Relaxed structures: P-3m1 Ta2C(0001) on P63/mcm Y5Si3(0001)

7 cells of Ta2C(0001) on 1 of Y5Si3(0001), with [5-4-10] along [11-20]; the film is strained by +2.8% and +2.8% in the plane and −1.6% along its normal. The learned potential PET-MAD placed the film on the substrate, for up to three pairs of terminations. DFT then relaxed up to 6 Å on each side of the interface, with the rest of the substrate held and the rest of the film rigid, and the same atoms of each slab alone.

The interface (21 C, 12 Si, 42 Ta and 20 Y atoms), relaxed in r2SCAN+rVV10:
95
Lattice="8.4368 0 0 -4.2184 7.3065 0 0 0 38.4" pbc="T T F"
Y 4.214 2.443 6.551
Y -0.003 4.863 6.551
Si 6.734 2.942 8.012
Si 2.519 4.362 8.015
Si -0.821 7.302 8.009
Y 6.372 0 8.251
Y 1.031 1.79 8.256
Y -3.186 5.518 8.265
Y 4.217 2.433 9.69
Y 0.006 4.868 9.69
Si -2.564 4.447 11.249
Si 5.135 0.001 11.252
Y -1.032 1.788 11.309
Si 1.654 2.859 11.252
Y 3.186 5.518 11.312
Y -2.151 7.306 11.311
Y 4.218 2.435 12.874
Y 0 4.871 12.874
Y 6.344 0 14.338
Y 1.052 1.816 14.328
Y 5.257 5.5 14.322
Si 3.322 0.013 14.456
Si 6.766 2.874 14.456
Si 2.568 4.433 14.465
Y -0.018 4.866 16.027
Y 4.23 2.435 16.461
Y 1.998 0.031 17.288
Y 7.406 1.736 17.284
Y 3.227 5.552 17.283
Si 1.524 3.053 17.826
Si -2.337 4.481 17.838
Si 0.817 7.093 17.827
Ta 0.001 4.879 19.583
Ta 3.653 0.724 19.894
Ta 0.627 1.711 19.903
Ta 5.996 2.809 19.896
Ta 3.02 3.788 19.895
Ta -3.051 5.917 19.91
Ta 2.437 7.006 19.902
C -0.606 3.147 21.029
C 1.807 5.207 21.026
C -1.188 6.264 21.026
C 0.004 0.004 21.136
C 5.425 1.042 21.113
C 2.414 2.091 21.117
C 4.829 4.173 21.119
Ta 1.821 0.35 22.311
Ta 7.23 1.396 22.313
Ta 4.222 2.433 22.324
Ta 1.183 3.503 22.265
Ta -1.768 4.532 22.27
Ta 3.616 5.56 22.312
Ta 0.6 6.57 22.264
Ta 3.622 0.7 24.721
Ta 0.609 1.743 24.721
Ta 6.033 2.787 24.721
Ta 3.019 3.831 24.721
Ta 0.006 4.875 24.721
Ta -3.007 5.918 24.721
Ta 2.417 6.962 24.721
C 0.007 0.004 25.937
C 5.43 1.048 25.937
C 2.417 2.092 25.937
C -0.596 3.136 25.937
C 4.828 4.18 25.937
C 1.815 5.223 25.937
C -1.199 6.267 25.937
Ta 1.814 0.354 27.153
Ta 7.237 1.397 27.153
Ta 4.224 2.441 27.153
Ta 1.211 3.485 27.153
Ta -1.802 4.529 27.153
Ta 3.622 5.572 27.153
Ta 0.608 6.616 27.153
Ta 3.627 0.701 29.569
Ta 0.614 1.745 29.569
Ta 6.037 2.789 29.569
Ta 3.024 3.833 29.569
Ta 0.011 4.877 29.569
Ta -3.002 5.92 29.569
Ta 2.421 6.964 29.569
C 0.011 0.006 30.756
C 5.435 1.05 30.756
C 2.421 2.094 30.756
C -0.592 3.138 30.756
C 4.832 4.181 30.756
C 1.819 5.225 30.756
C -1.194 6.269 30.756
Ta 1.815 0.353 31.962
Ta 7.239 1.397 31.962
Ta 4.226 2.441 31.962
Ta 1.212 3.485 31.962
Ta -1.801 4.528 31.962
Ta 3.623 5.572 31.962
Ta 0.61 6.616 31.962

The strained slab of P-3m1 Ta2C(0001) alone (21 C and 42 Ta atoms), relaxed in r2SCAN+rVV10:
63
Lattice="8.4368 0 0 -4.2184 7.3065 0 0 0 25.6" pbc="T T F"
Ta 3.619 0.71 6.743
Ta 0.605 1.754 6.743
Ta 6.029 2.798 6.743
Ta 3.016 3.842 6.743
Ta 0.003 4.886 6.743
Ta -3.01 5.929 6.743
Ta 2.413 6.973 6.743
C -0.006 0.011 7.918
C 5.418 1.055 7.918
C 2.405 2.099 7.918
C -0.608 3.142 7.918
C 4.815 4.186 7.918
C 1.802 5.23 7.918
C -1.211 6.274 7.918
Ta 1.796 0.36 9.142
Ta 7.22 1.404 9.142
Ta 4.207 2.448 9.142
Ta 1.193 3.492 9.142
Ta -1.82 4.535 9.142
Ta 3.604 5.579 9.142
Ta 0.591 6.623 9.142
Ta 3.619 0.707 11.584
Ta 0.606 1.751 11.584
Ta 6.029 2.795 11.584
Ta 3.016 3.838 11.584
Ta 0.003 4.882 11.584
Ta -3.01 5.926 11.584
Ta 2.414 6.97 11.584
C 0.004 0.012 12.8
C 5.427 1.056 12.8
C 2.414 2.099 12.8
C -0.599 3.143 12.8
C 4.825 4.187 12.8
C 1.811 5.231 12.8
C -1.202 6.275 12.8
Ta 1.81 0.361 14.016
Ta 7.234 1.405 14.016
Ta 4.221 2.449 14.016
Ta 1.208 3.492 14.016
Ta -1.805 4.536 14.016
Ta 3.618 5.58 14.016
Ta 0.605 6.624 14.016
Ta 3.623 0.709 16.431
Ta 0.61 1.752 16.431
Ta 6.034 2.796 16.431
Ta 3.021 3.84 16.431
Ta 0.008 4.884 16.431
Ta -3.005 5.928 16.431
Ta 2.418 6.971 16.431
C 0.008 0.013 17.619
C 5.431 1.057 17.619
C 2.418 2.101 17.619
C -0.595 3.145 17.619
C 4.829 4.189 17.619
C 1.816 5.232 17.619
C -1.198 6.276 17.619
Ta 1.812 0.361 18.825
Ta 7.236 1.404 18.825
Ta 4.222 2.448 18.825
Ta 1.209 3.492 18.825
Ta -1.804 4.536 18.825
Ta 3.62 5.58 18.825
Ta 0.607 6.623 18.825

The interface (21 C, 12 Si, 42 Ta and 20 Y atoms), relaxed in r2SCAN+rVV10:
95
Lattice="8.4368 0 0 -4.2184 7.3065 0 0 0 40.32" pbc="T T F"
Y 4.219 2.435 7.234
Si 3.308 0.134 8.697
Si 6.665 2.792 8.695
Si 2.684 4.371 8.691
Y 1.001 1.861 8.838
Y -3.102 5.506 8.837
Y 2.105 7.242 8.835
Y 0.001 4.868 10.089
Y 4.218 2.435 10.337
Si 1.621 2.872 11.8
Si -2.537 4.468 11.797
Si 0.923 7.272 11.798
Y 2.071 0.002 11.851
Y 7.4 1.791 11.852
Y 3.185 5.513 11.853
Y 4.218 2.435 13.407
Y 0 4.871 13.407
Y 1.019 1.806 14.917
Y -3.178 5.532 14.92
Si 6.727 2.839 15.008
Si 2.611 4.424 15.047
Y 2.15 7.287 14.957
Si 3.315 0.049 15.056
Y -0.035 4.835 16.282
Y 4.244 2.448 16.806
Y 3.193 5.562 18.233
Y -2.135 7.301 18.236
Y -0.962 1.822 18.259
Si 5 0.445 18.938
Si 2.118 2.852 18.937
Si 5.667 4.133 18.929
Y 0.039 4.926 18.879
Ta 4.258 2.486 20.812
Ta 6.661 0.334 20.996
Ta 1.202 1.47 21.004
Ta 4.909 5.643 20.992
Ta -1.226 3.545 21.097
Ta 1.862 4.505 21.089
Ta -0.517 6.707 21.091
C 0.038 0.044 22.234
C 3.039 1.121 22.206
C 6.041 2.109 22.205
C 3.679 4.211 22.209
C 0.622 3.17 22.284
C -1.774 5.284 22.28
C 1.253 6.299 22.284
Ta 4.85 0.768 23.445
Ta 2.467 2.821 23.446
Ta 5.436 3.854 23.446
Ta -0.57 1.769 23.453
Ta 0.033 4.915 23.484
Ta 3.061 5.963 23.456
Ta -2.387 7.008 23.456
Ta 6.665 0.399 25.881
Ta 1.241 1.442 25.881
Ta 4.255 2.486 25.881
Ta -1.169 3.53 25.881
Ta 1.844 4.574 25.881
Ta 4.857 5.618 25.881
Ta -0.566 6.662 25.881
C 0.037 0.051 27.098
C 3.05 1.095 27.098
C 6.063 2.139 27.098
C 0.639 3.183 27.098
C 3.652 4.227 27.098
C -1.771 5.271 27.098
C 1.242 6.314 27.098
Ta 4.859 0.747 28.313
Ta -0.564 1.791 28.313
Ta 2.449 2.835 28.313
Ta 5.462 3.878 28.313
Ta 0.038 4.922 28.313
Ta 3.051 5.966 28.313
Ta -2.372 7.01 28.313
Ta 6.664 0.404 30.729
Ta 1.241 1.447 30.729
Ta 4.254 2.491 30.729
Ta -1.17 3.535 30.729
Ta 1.843 4.579 30.729
Ta 4.857 5.622 30.729
Ta -0.567 6.666 30.729
C 0.036 0.056 31.917
C 3.049 1.1 31.917
C 6.062 2.144 31.917
C 0.639 3.187 31.917
C 3.652 4.231 31.917
C -1.772 5.275 31.917
C 1.241 6.319 31.917
Ta 4.858 0.748 33.122
Ta -0.566 1.792 33.122
Ta 2.448 2.836 33.122
Ta 5.461 3.879 33.122
Ta 0.037 4.923 33.122
Ta 3.05 5.967 33.122
Ta -2.373 7.011 33.122

The interface (21 C, 12 Si, 42 Ta and 20 Y atoms), relaxed in r2SCAN+rVV10:
95
Lattice="8.4368 0 0 -4.2184 7.3065 0 0 0 38.4" pbc="T T F"
Si 3.157 -0.001 6.835
Y 1.134 1.966 6.753
Si 6.857 2.733 6.837
Si 2.64 4.569 6.84
Y -3.084 5.344 6.751
Y 1.949 7.305 6.753
Y 4.22 2.434 8.082
Y -0.001 4.87 8.081
Y 2.092 0 9.785
Si 5.141 0.001 9.765
Y -1.044 1.811 9.786
Si 1.652 2.855 9.762
Si -2.567 4.451 9.764
Y 3.173 5.497 9.785
Y 4.218 2.435 11.352
Y 0 4.871 11.352
Y -3.196 5.551 12.738
Si -1.657 2.881 12.792
Y 1.097 1.78 12.886
Si 2.499 4.388 12.998
Y 2.195 7.279 13.017
Si -0.862 7.248 13.222
Y 4.511 2.897 14.527
Y -0.096 4.479 14.633
Si 4.667 0.076 15.308
Y -2.739 6.966 16.094
Y 2.781 5.261 16.608
Y 6.905 1.504 16.716
Y 3.46 2.018 17.186
Si 5.55 4.122 17.317
Y -0.304 5.826 17.364
Si 0.778 3.097 17.525
Ta 0.071 1.387 19.526
Ta 4.855 5.566 19.467
Ta 1.821 6.681 19.541
Ta 5.42 2.45 19.588
Ta 2.374 3.524 19.605
Ta 3.025 0.348 19.662
Ta -0.603 4.429 19.661
C 3.632 6.955 20.741
C 4.829 0.707 20.813
C 1.822 1.758 20.822
C -1.191 2.739 20.804
C 4.227 3.853 20.783
C 1.209 4.901 20.814
C -1.809 5.897 20.811
Ta 6.65 1.03 21.992
Ta 3.633 2.108 22.023
Ta 0.615 3.125 22.037
Ta -2.41 4.177 22.016
Ta 3.036 5.24 21.99
Ta 0.01 6.261 22.026
Ta -3.017 7.298 21.995
Ta 3.026 0.353 24.44
Ta 0.013 1.397 24.44
Ta 5.437 2.441 24.44
Ta 2.424 3.484 24.44
Ta -0.59 4.528 24.44
Ta 4.834 5.572 24.44
Ta 1.821 6.616 24.44
C 4.835 0.702 25.656
C 1.821 1.746 25.656
C -1.192 2.789 25.656
C 4.232 3.833 25.656
C 1.219 4.877 25.656
C -1.794 5.921 25.656
C 3.629 6.964 25.656
Ta 1.218 0.007 26.872
Ta 6.642 1.051 26.872
Ta 3.628 2.095 26.872
Ta 0.615 3.138 26.872
Ta -2.398 4.182 26.872
Ta 3.026 5.226 26.872
Ta 0.013 6.27 26.872
Ta 3.031 0.355 29.288
Ta 0.018 1.399 29.288
Ta 5.441 2.442 29.288
Ta 2.428 3.486 29.288
Ta -0.585 4.53 29.288
Ta 4.839 5.574 29.288
Ta 1.826 6.617 29.288
C 4.839 0.703 30.475
C 1.826 1.747 30.475
C -1.187 2.791 30.475
C 4.236 3.835 30.475
C 1.223 4.878 30.475
C -1.79 5.922 30.475
C 3.634 6.966 30.475
Ta 1.219 0.007 31.68
Ta 6.643 1.05 31.68
Ta 3.63 2.094 31.68
Ta 0.617 3.138 31.68
Ta -2.397 4.182 31.68
Ta 3.027 5.226 31.68
Ta 0.014 6.269 31.68
